Relaxed structures from a DFT study of the aqueous half-reaction [Sn(C2O4)(OH)2(H2O)2] + 2 e⁻ ⇌ [Sn(C2O4)(OH)2]²⁻ + 2 H2O; ligand, in any protonation state: oxalate

They can include metastable forms and fragments. Learned potentials proposed many of the starting structures.

A dissolved species (2 C, 2 H, 6 O and 1 Sn atoms, charge -2, singlet), relaxed in B3LYP-D4 in a continuum of water:
11
pbc="F F F"
Sn 0.931 -1.057 0.956
O 0.094 -0.907 -1.612
C -0.151 0.27 -1.994
O -0.476 0.626 -3.147
C -0.031 1.399 -0.901
O 0.313 1.038 0.278
O -0.276 2.571 -1.226
O 0.612 -0.275 2.925
O -1.076 -1.67 1.131
H 1.465 -0.061 3.332
H -1.405 -1.935 0.259

A dissolved species (2 C, 2 H, 6 O and 1 Sn atoms, charge -2, singlet), relaxed in B3LYP-D4 in a continuum of water:
11
pbc="F F F"
Sn 0.962 -1.298 0.206
O -0.99 -0.768 -1.552
C -1.174 0.463 -1.753
O -1.966 0.973 -2.574
C -0.31 1.45 -0.88
O 0.52 0.927 -0.058
O -0.47 2.671 -1.025
O -0.784 -1.555 1.362
O 1.895 -0.648 2.035
H -0.542 -1.557 2.302
H 2.859 -0.658 1.937

A dissolved species with 12 outer waters (2 C, 26 H, 18 O and 1 Sn atoms, charge -2, singlet), relaxed in B3LYP-D4 in a continuum of water:
47
pbc="F F F"
Sn 1.876 -1.288 1.334
O 0.374 -0.975 -0.838
C 0.498 0.149 -1.395
O -0.124 0.57 -2.392
C 1.563 1.099 -0.752
O 2.209 0.644 0.242
O 1.748 2.236 -1.226
O -0.07 -0.777 2.084
O 2.692 0.051 2.86
H 0.015 -0.578 3.03
H 2.856 -0.41 3.697
O 0.619 3.613 -3.339
H 1.126 4.436 -3.294
H 0.976 3.064 -2.602
O -2.081 -0.812 -3.707
H -1.692 -1.677 -3.974
H -1.359 -0.35 -3.212
O -2.218 -2.347 1.984
H -2.07 -3.021 2.663
H -1.391 -1.78 1.998
O -4.003 -1.411 -1.894
H -3.318 -1.183 -2.58
H -4.795 -1.649 -2.397
O -2.89 -3.482 -0.431
H -3.33 -2.761 -0.941
H -2.659 -3.075 0.439
O -0.925 -3.293 -4.265
H -0.731 -3.438 -3.3
H -1.585 -3.966 -4.493
O -0.415 -3.483 -1.616
H -1.309 -3.548 -1.194
H -0.126 -2.566 -1.398
O 3.305 3.543 0.811
H 3.904 2.833 1.141
H 2.826 3.13 0.059
O 1.549 2.552 2.847
H 2.111 2.999 2.178
H 1.939 1.641 2.912
O -3.01 2.297 2.876
H -2.17 2.108 2.382
H -2.809 2.072 3.796
O -0.74 1.774 1.456
H 0.035 2.177 1.914
H -0.562 0.805 1.581
O 4.793 1.447 1.936
H 4.047 0.904 2.323
H 5.322 1.729 2.696
